Relaxed structures from a DFT study of the N vacancy at the threading screw (c-type) dislocation in AlN (P63mc)

They can include metastable forms and reference structures, such as a clean host or a free molecule. Learned potentials proposed many of the starting structures, and made any amorphous part.

The defect in the dipole's cell (Al336N335, charge +1), relaxed in r2SCAN:
671
Lattice="17.0646 -18.8737 2.4891 20.2065 18.8737 -2.4891 0 0 9.9566" pbc="T T T"
N 26.64 11.685 -1.41
N 17.356 11.695 -1.332
N 15.79 14.383 -1.328
N 20.447 11.701 -1.2
N 23.546 11.696 -1.228
N 18.881 14.423 -1.079
Al 14.228 9.885 -1.041
N 21.994 14.406 -1.034
Al 26.668 9.884 -0.867
Al 15.802 7.221 -0.834
Al 17.343 9.892 -0.773
Al 15.767 12.566 -0.842
N 20.444 17.108 -0.767
Al 18.899 7.193 -0.653
Al 25.114 7.193 -0.743
Al 20.449 9.89 -0.653
Al 23.558 9.889 -0.686
Al 25.115 12.579 -0.667
Al 17.35 4.503 -0.564
Al 22.007 7.191 -0.623
Al 18.886 12.589 -0.618
Al 22.002 12.583 -0.565
Al 20.455 4.497 -0.473
Al 23.57 4.493 -0.525
Al 17.307 15.274 -0.485
Al 20.445 15.272 -0.366
Al 18.906 1.809 -0.239
Al 22.016 1.807 -0.233
N 34.346 1.792 -0.192
N 4.91 4.506 -0.101
Al 1.796 0.885 0.114
Al 4.894 0.884 0.102
N 31.127 1.79 0.121
N 7.978 4.613 0.095
Al 14.12 -0.921 0.196
Al 35.948 0.88 0.185
N 9.333 2.073 0.171
Al 26.532 -0.931 0.265
Al 7.938 0.928 0.253
Al 32.748 0.895 0.326
N 32.825 4.505 0.251
N 9.598 7.205 0.392
Al 15.769 -3.576 0.493
Al 25.065 -3.602 0.495
Al 6.453 3.596 0.484
N 11.157 9.894 0.526
N 29.707 -4.561 0.621
N 11.064 -4.496 0.605
Al 29.534 -1.589 0.565
N 11.16 4.502 0.581
Al 11.066 1.499 0.67
N 29.709 4.504 0.699
N 12.711 7.204 0.747
Al 12.665 -3.523 0.826
Al 7.979 6.348 0.803
Al 26.587 -6.369 0.866
Al 28.018 -3.808 0.917
Al 31.301 3.542 0.94
Al 9.449 3.77 0.879
N 28.188 7.194 0.89
N 14.259 9.906 0.861
N 12.876 1.96 1.034
N 26.631 9.879 1.033
N 7.973 -4.483 1.062
N 26.624 4.49 1.128
N 14.285 4.553 1.088
N 15.819 7.213 1.067
N 17.357 9.91 1.126
N 15.797 12.628 1.052
Al 11.13 -6.279 1.185
Al 29.717 -6.329 1.242
N 9.556 -1.734 1.227
Al 11.119 6.301 1.157
N 18.902 7.187 1.247
N 25.083 7.189 1.154
N 20.448 9.899 1.247
N 23.539 9.897 1.214
N 25.086 12.597 1.235
Al 9.571 -8.984 1.329
N 28.189 1.758 1.283
N 17.35 4.474 1.336
Al 29.779 6.292 1.297
N 21.996 7.185 1.279
Al 12.673 8.996 1.301
N 18.899 12.616 1.28
N 21.992 12.605 1.335
N 4.894 -4.474 1.356
N 20.448 4.473 1.429
N 23.548 4.474 1.378
N 17.348 15.338 1.403
Al 9.562 -3.615 1.517
Al 31.227 -3.582 1.48
N 6.423 -1.774 1.536
Al 28.22 8.987 1.475
Al 14.219 11.691 1.452
N 20.442 15.307 1.532
Al 8.014 -6.297 1.559
N 15.775 1.748 1.572
N 25.088 1.767 1.558
Al 28.21 3.638 1.595
Al 12.707 3.68 1.552
Al 14.238 6.342 1.565
Al 26.66 6.303 1.645
Al 15.786 9.006 1.61
N 3.343 -1.769 1.685
N 34.372 -1.718 1.689
N 18.888 1.768 1.662
N 21.998 1.768 1.67
Al 25.103 8.985 1.723
Al 17.331 11.695 1.741
Al 26.65 11.654 1.673
Al 15.755 14.406 1.713
Al 17.336 6.296 1.805
Al 18.89 8.991 1.795
Al 21.999 8.989 1.835
Al 23.551 11.683 1.849
Al 6.465 -3.608 1.924
Al 15.776 3.606 1.907
Al 20.445 6.292 1.908
Al 23.554 6.292 1.86
Al 20.442 11.687 1.875
N 17.309 -0.93 1.986
N 20.436 -0.924 1.973
N 23.552 -0.931 2.005
Al 29.524 0.787 2.047
N 1.791 0.924 2.015
N 4.895 0.93 2.007
Al 25.111 3.604 1.958
Al 18.88 14.381 1.994
Al 21.998 14.376 2.043
Al 3.353 -3.602 2.089
N 14.098 -0.976 2.116
N 26.629 -0.937 2.131
N 7.943 0.942 2.118
N 35.944 0.933 2.087
Al 18.888 3.599 2.068
Al 21.999 3.599 2.083
N 29.721 -0.986 2.241
Al 7.88 -0.885 2.227
Al 10.67 -0.714 2.204
Al 14.142 0.946 2.182
Al 26.572 0.893 2.241
N 18.861 -14.376 2.349
N 18.876 -3.61 2.253
N 21.994 -3.611 2.265
Al 4.892 -0.911 2.348
Al 17.322 0.91 2.329
Al 23.543 0.91 2.348
N 32.786 1.045 2.256
Al 20.451 17.064 2.316
N 20.432 -6.293 2.433
N 15.754 -3.616 2.388
N 25.111 -3.616 2.402
Al 1.804 -0.909 2.401
Al 35.995 -0.904 2.433
Al 20.439 0.909 2.36
N 10.976 1.002 2.433
N 6.47 3.621 2.39
N 15.738 -14.376 2.454
N 17.313 -11.686 2.527
N 20.424 -11.678 2.489
N 18.873 -8.987 2.522
N 21.981 -8.977 2.548
N 17.319 -6.297 2.492
N 23.549 -6.299 2.521
N 23.522 -11.647 2.602
N 15.765 -8.998 2.64
Al 33.088 -0.713 2.551
N 14.197 -11.675 2.712
N 25.102 -8.993 2.723
N 14.208 -6.335 2.695
N 12.637 -3.678 2.731
Al 15.745 -1.766 2.725
Al 18.876 -1.78 2.658
Al 21.991 -1.781 2.67
Al 3.354 1.784 2.692
N 9.553 3.697 2.739
N 8.023 6.326 2.702
N 26.655 -6.311 2.767
N 28.194 -3.646 2.776
Al 25.097 -1.781 2.783
Al 6.434 1.786 2.781
N 31.297 3.698 2.84
Al 17.316 -15.291 2.902
Al 20.42 -15.293 2.869
N 12.641 -8.987 2.897
Al 20.433 -4.475 2.905
Al 34.443 1.842 2.859
Al 18.876 -12.593 3.044
N 11.077 -11.675 3.015
Al 17.33 -4.475 2.964
Al 23.538 -4.48 2.981
Al 28.232 -1.784 3.036
Al 9.492 1.852 3.047
Al 4.908 4.487 2.974
Al 14.208 -15.288 3.08
Al 21.97 -12.585 3.082
Al 20.427 -9.884 3.108
Al 18.883 -7.18 3.069
Al 21.978 -7.174 3.089
N 11.082 -6.298 3.086
N 29.782 -6.264 3.141
N 11.16 6.278 3.058
Al 15.774 -12.588 3.155
Al 17.334 -9.892 3.152
Al 23.515 -9.869 3.216
N 9.532 -8.986 3.227
Al 15.791 -7.199 3.197
Al 14.243 -4.533 3.177
Al 7.977 4.523 3.226
N 29.74 6.309 3.199
N 12.712 8.973 3.2
Al 14.23 -9.883 3.338
Al 25.073 -7.193 3.261
Al 26.613 -4.501 3.262
Al 12.727 -1.954 3.315
Al 32.896 4.56 3.295
N 14.271 11.674 3.347
Al 12.67 -12.576 3.405
N 9.419 -3.722 3.386
N 31.314 -3.419 3.422
Al 31.399 1.99 3.446
N 12.675 3.526 3.449
N 28.191 8.994 3.376
Al 26.633 -9.878 3.461
Al 12.679 -7.194 3.484
N 7.953 -6.327 3.459
N 28.105 3.714 3.462
N 14.253 6.274 3.459
N 26.616 6.323 3.546
Al 9.565 7.191 3.462
N 15.811 8.978 3.507
Al 11.122 -9.887 3.636
Al 28.187 -7.184 3.559
N 25.081 8.994 3.623
Al 11.123 9.884 3.603
N 17.367 11.682 3.635
N 26.631 11.674 3.574
N 15.838 14.384 3.6
Al 11.099 -4.507 3.67
Al 29.724 -4.468 3.694
Al 11.076 4.496 3.679
N 17.353 6.269 3.704
N 18.906 8.978 3.694
N 21.997 8.985 3.736
N 23.544 11.7 3.75
Al 9.565 -7.202 3.845
N 6.421 -3.575 3.833
N 10.96 -1.372 3.8
N 29.673 1.289 3.781
N 15.793 3.563 3.797
Al 29.76 4.529 3.775
N 20.448 6.273 3.807
N 23.54 6.276 3.762
Al 12.664 7.188 3.837
N 20.452 11.694 3.777
N 25.086 3.572 3.866
Al 14.226 9.879 3.941
N 18.902 14.402 3.896
N 22.001 14.407 3.945
N 3.331 -3.571 3.989
N 18.893 3.573 3.966
N 21.992 3.571 3.982
Al 28.216 7.209 3.961
N 7.896 -0.867 4.075
N 14.135 0.867 4.096
N 26.575 0.861 4.096
Al 14.203 4.487 4.142
Al 15.779 7.189 4.143
Al 26.66 9.88 4.116
Al 15.789 12.565 4.115
Al 7.964 -4.591 4.179
Al 9.284 -2.051 4.208
N 4.873 -0.877 4.248
N 17.319 0.877 4.222
N 23.538 0.877 4.248
Al 27.99 2.011 4.211
Al 26.624 4.578 4.241
Al 25.094 7.215 4.237
Al 17.34 9.879 4.201
N 20.457 17.106 4.215
N 1.785 -0.878 4.3
N 35.947 -0.874 4.325
N 32.83 -0.813 4.332
N 20.439 0.88 4.258
Al 12.473 1.767 4.253
Al 18.888 7.186 4.323
Al 20.446 9.885 4.324
Al 23.551 9.896 4.293
Al 25.114 12.583 4.312
Al 4.897 -4.502 4.434
Al 31.172 -1.774 4.395
Al 17.32 4.492 4.411
Al 21.997 7.192 4.356
Al 18.894 12.575 4.36
Al 22.003 12.584 4.414
Al 20.44 4.495 4.505
Al 23.548 4.498 4.455
Al 17.34 15.245 4.497
N 15.812 -1.822 4.62
N 18.905 -1.808 4.557
N 22.026 -1.808 4.57
N 3.374 1.809 4.592
Al 15.717 1.802 4.593
Al 20.453 15.271 4.611
Al 6.429 -1.808 4.673
N 25.183 -1.808 4.685
N 6.511 1.807 4.682
Al 18.872 1.806 4.731
Al 25.093 1.803 4.685
N 34.459 1.844 4.748
N 17.31 -15.258 4.803
N 20.422 -15.262 4.769
N 20.452 -4.494 4.805
Al 3.345 -1.809 4.771
Al 34.397 -1.82 4.779
Al 21.991 1.805 4.751
N 18.876 -12.575 4.945
N 17.337 -4.503 4.863
N 23.58 -4.496 4.885
N 28.444 -1.802 4.924
N 9.692 1.855 4.903
N 4.935 4.497 4.876
N 14.205 -15.222 4.978
N 21.985 -12.57 4.983
N 20.437 -9.881 5.009
N 18.888 -7.19 4.969
N 22 -7.184 4.99
Al 20.458 -0.884 5.048
N 15.764 -12.561 5.054
N 17.331 -9.889 5.051
N 23.544 -9.874 5.115
N 15.79 -7.221 5.096
N 14.268 -4.609 5.073
N 26.708 -4.504 5.148
N 12.914 -2.069 5.147
Al 17.357 -0.882 5.057
Al 23.582 -0.883 5.078
Al 1.824 0.886 5.095
Al 4.934 0.881 5.091
N 8.054 4.512 5.115
Al 17.323 -17.082 5.215
N 14.211 -9.869 5.236
N 25.116 -7.198 5.157
Al 14.312 -0.925 5.222
Al 26.792 -0.914 5.169
Al 8.125 0.922 5.183
Al 36.008 0.894 5.162
N 32.909 4.618 5.194
N 12.654 -12.526 5.296
Al 18.897 -3.575 5.332
Al 22.004 -3.577 5.341
N 31.573 2.08 5.264
Al 18.879 -14.388 5.427
N 26.669 -9.889 5.359
N 12.649 -7.198 5.386
Al 32.977 0.958 5.409
N 9.608 7.186 5.359
Al 15.787 -14.368 5.536
N 11.091 -9.879 5.536
N 28.24 -7.201 5.454
Al 20.439 -6.273 5.511
Al 15.797 -3.592 5.454
Al 25.115 -3.578 5.495
Al 6.477 3.578 5.478
N 11.153 9.865 5.5
Al 17.338 -11.684 5.606
Al 20.429 -11.683 5.567
Al 18.887 -8.979 5.599
Al 21.979 -8.973 5.628
Al 17.344 -6.281 5.566
Al 23.542 -6.277 5.602
N 11.087 -4.496 5.57
N 29.848 -4.501 5.588
Al 11.184 -1.496 5.65
N 11.179 4.496 5.572
Al 23.514 -11.67 5.689
Al 15.799 -8.993 5.72
N 9.536 -7.194 5.745
Al 29.855 1.471 5.688
N 29.749 4.509 5.678
N 12.707 7.184 5.733
Al 14.239 -11.66 5.786
Al 25.082 -8.987 5.799
Al 14.27 -6.341 5.788
Al 26.645 -6.294 5.835
Al 28.236 -3.535 5.81
Al 9.579 3.526 5.8
Al 8.016 6.289 5.773
N 14.26 9.874 5.839
Al 12.801 -3.765 5.86
N 28.189 7.21 5.862
Al 12.679 -8.984 5.975
N 9.371 -1.955 6.02
N 28.055 1.946 6.036
Al 31.445 3.77 5.996
N 14.272 4.483 6.024
N 15.813 7.185 6.039
N 26.642 9.903 6.015
N 15.843 12.533 6.017
Al 11.126 -11.665 6.1
N 7.961 -4.547 6.083
N 26.622 4.545 6.145
Al 11.115 6.278 6.147
N 25.083 7.209 6.138
N 17.369 9.875 6.101
Al 11.129 -6.294 6.15
Al 29.739 -6.293 6.217
N 12.688 1.737 6.191
N 18.907 7.178 6.225
N 20.454 9.894 6.226
N 23.543 9.905 6.193
N 25.099 12.61 6.211
Al 9.572 -8.984 6.305
N 4.894 -4.467 6.335
N 31.356 -1.783 6.296
N 17.351 4.475 6.314
Al 29.78 6.313 6.267
N 22 7.184 6.258
Al 12.672 8.976 6.279
N 18.91 12.598 6.263
N 22.001 12.606 6.314
N 20.454 4.472 6.407
N 23.553 4.47 6.356
Al 14.229 11.657 6.416
N 17.36 15.288 6.4
Al 9.541 -3.674 6.542
N 15.823 1.774 6.497
Al 12.684 3.616 6.481
Al 14.233 6.295 6.519
Al 28.227 9.002 6.454
N 20.454 15.302 6.51
Al 8.008 -6.336 6.561
Al 31.311 -3.661 6.556
N 6.472 -1.745 6.569
N 25.136 1.742 6.585
N 18.905 1.77 6.633
Al 28.197 3.663 6.592
Al 26.661 6.338 6.642
Al 15.787 8.982 6.582
N 3.358 -1.765 6.671
N 34.437 -1.777 6.661
N 22.014 1.767 6.652
Al 25.109 9.003 6.704
Al 17.356 11.649 6.722
Al 26.674 11.689 6.651
Al 15.826 14.259 6.727
Al 17.339 6.292 6.783
Al 23.56 6.293 6.838
Al 18.9 8.977 6.774
Al 22.006 8.989 6.814
Al 23.563 11.691 6.827
Al 6.471 -3.602 6.904
N 20.458 -0.924 6.949
Al 15.783 3.608 6.884
Al 25.122 3.6 6.936
Al 20.451 6.289 6.886
Al 20.454 11.681 6.855
N 17.352 -0.929 6.963
N 23.58 -0.933 6.973
N 1.816 0.924 6.995
N 4.938 0.931 6.986
Al 18.895 3.6 7.042
Al 18.901 14.367 6.976
Al 22.012 14.378 7.021
N 17.329 -17.058 7.113
Al 3.359 -3.598 7.072
N 26.787 -0.997 7.094
N 14.305 -0.939 7.087
Al 30.126 -0.78 7.141
N 35.985 0.927 7.062
N 8.147 0.977 7.104
Al 22.007 3.597 7.063
N 18.891 -3.61 7.233
N 22.004 -3.613 7.241
Al 8.109 -0.943 7.173
Al 11.578 0.722 7.176
Al 14.368 0.888 7.194
Al 26.759 0.93 7.183
N 18.881 -14.373 7.327
Al 4.928 -0.908 7.331
Al 17.36 0.912 7.303
Al 20.455 0.909 7.337
Al 23.571 0.906 7.324
N 32.943 0.905 7.269
Al 20.46 17.063 7.286
N 15.773 -14.354 7.434
N 20.439 -6.296 7.411
N 15.777 -3.618 7.36
N 25.12 -3.626 7.39
N 11.275 -0.994 7.409
Al 1.815 -0.908 7.381
Al 32.942 -0.925 7.36
Al 35.988 -0.911 7.406
N 29.945 0.942 7.435
N 6.49 3.616 7.374
N 17.327 -11.677 7.506
N 20.436 -11.682 7.468
N 18.881 -8.987 7.5
N 21.989 -8.988 7.527
N 17.329 -6.298 7.467
N 23.552 -6.305 7.501
N 23.544 -11.681 7.584
N 15.776 -8.986 7.62
Al 18.9 -1.78 7.639
Al 22.005 -1.783 7.643
N 14.224 -11.638 7.686
N 25.101 -9.012 7.695
N 26.654 -6.359 7.722
N 14.224 -6.32 7.689
N 12.695 -3.692 7.719
N 28.224 -3.727 7.703
Al 15.817 -1.782 7.746
Al 25.119 -1.775 7.719
Al 3.377 1.783 7.666
Al 6.504 1.768 7.716
N 9.608 3.679 7.705
N 8.034 6.332 7.665
Al 20.438 -15.294 7.847
Al 17.338 -15.285 7.884
N 12.647 -8.975 7.875
Al 17.343 -4.48 7.939
Al 20.441 -4.478 7.883
Al 34.459 1.787 7.864
N 31.333 3.652 7.865
Al 18.885 -12.591 8.024
N 11.091 -11.656 8.003
Al 18.888 -7.181 8.048
Al 23.538 -4.484 7.964
Al 12.755 -1.846 8.021
Al 4.917 4.478 7.955
N 11.163 6.296 8.049
Al 14.244 -15.253 8.054
Al 15.788 -12.572 8.133
Al 21.981 -12.596 8.064
Al 17.34 -9.887 8.132
Al 20.432 -9.888 8.087
Al 21.981 -7.182 8.067
N 11.087 -6.271 8.052
N 29.77 -6.334 8.116
Al 23.522 -9.893 8.192
N 9.537 -8.965 8.206
Al 15.802 -7.192 8.185
Al 25.07 -7.216 8.231
Al 26.613 -4.562 8.184
Al 14.272 -4.516 8.205
Al 31.349 1.802 8.166
Al 8.003 4.533 8.155
N 29.739 6.277 8.167
N 12.712 8.98 8.179
Al 14.241 -9.861 8.319
Al 28.075 -2.002 8.266
Al 9.52 1.957 8.294
Al 32.911 4.515 8.319
N 14.261 11.676 8.318
Al 12.71 -12.516 8.392
Al 26.63 -9.902 8.435
N 31.416 -3.803 8.402
N 9.572 -3.519 8.44
N 12.827 3.724 8.351
N 14.294 6.328 8.42
Al 9.565 7.188 8.446
N 28.195 8.982 8.354
Al 12.682 -7.181 8.458
Al 28.175 -7.222 8.537
N 7.993 -6.268 8.456
N 28.209 3.52 8.5
N 26.648 6.277 8.538
N 15.82 8.997 8.483
Al 11.125 -9.869 8.618
Al 11.147 4.507 8.638
N 25.093 8.984 8.603
Al 11.115 9.867 8.583
Al 29.723 -4.562 8.685
Al 11.172 -4.489 8.667
N 29.842 -1.433 8.739
N 17.365 6.28 8.686
N 23.551 6.271 8.738
N 18.908 8.984 8.676
N 22 8.985 8.715
Al 9.583 -7.181 8.836
N 6.452 -3.559 8.794
N 11.284 1.377 8.774
N 15.824 3.577 8.794
N 25.105 3.56 8.83
Al 29.803 4.496 8.764
N 20.457 6.275 8.786
Al 12.681 7.2 8.803
N 18.913 3.574 8.942
Al 28.229 7.194 8.949
N 3.349 -3.57 8.97
N 14.347 0.87 9.042
N 22.007 3.573 8.962
Al 8.045 -4.482 9.136
N 8.113 -0.864 9.089
N 26.731 0.842 9.108
Al 14.284 4.593 9.14
Al 9.779 -1.763 9.247
N 4.926 -0.875 9.224
N 17.372 0.878 9.202
N 20.46 0.88 9.236
N 23.569 0.874 9.22
Al 12.963 2.055 9.178
Al 26.679 4.496 9.2
Al 31.457 -2.178 9.271
N 32.833 -0.957 9.263
N 1.8 -0.88 9.28
N 35.955 -0.886 9.306
Al 28.312 1.803 9.332
Al 4.927 -4.49 9.41
N 18.869 -1.807 9.54
N 21.978 -1.812 9.543
Al 6.532 -1.8 9.589
N 15.731 -1.807 9.647
N 25.045 -1.828 9.614
N 3.342 1.81 9.566
N 6.434 1.824 9.612
Al 15.82 1.809 9.633
Al 25.153 1.8 9.611
N 20.434 -15.263 9.746
Al 3.376 -1.805 9.74
Al 34.406 -1.825 9.732
N 17.32 -15.262 9.784
N 17.308 -4.496 9.842
N 20.427 -4.497 9.783
N 18.875 -12.576 9.924
N 18.872 -7.189 9.949
N 23.533 -4.513 9.863
N 12.545 -1.852 9.88
N 14.21 -15.259 9.957
N 15.762 -12.569 10.033
N 21.985 -12.579 9.963
N 17.32 -9.884 10.032
N 20.429 -9.884 9.987
N 21.982 -7.192 9.967
Al 17.314 -0.879 10.047
Al 20.427 -0.883 10.028
N 23.531 -9.888 10.089
N 15.762 -7.195 10.082
N 25.075 -7.245 10.13
N 26.574 -4.65 10.079
N 14.187 -4.512 10.096
N 27.853 -2.147 10.085
Al 23.512 -0.882 10.055
Al 17.336 -17.088 10.196
N 14.204 -9.873 10.219
N 12.658 -12.558 10.292
N 26.66 -9.9 10.338
Al 18.875 -3.576 10.311
Al 21.975 -3.58 10.321
Al 18.883 -14.39 10.405
N 12.633 -7.192 10.356
N 28.208 -7.232 10.441
Al 15.783 -14.382 10.508
Al 20.428 -11.687 10.545
N 11.089 -9.886 10.516
Al 17.329 -6.274 10.549
Al 20.426 -6.275 10.489
Al 17.333 -11.685 10.584
Al 18.88 -8.979 10.578
Al 21.972 -8.979 10.604
Al 23.522 -6.291 10.576
Al 23.515 -11.678 10.659
Al 15.785 -8.981 10.7
N 9.538 -7.189 10.733
Al 14.237 -11.669 10.772
Al 25.065 -9.012 10.778
Al 14.227 -6.289 10.76
Al 12.675 -8.979 10.954
Al 11.123 -11.679 11.074
N 17.286 -17.068 12.098
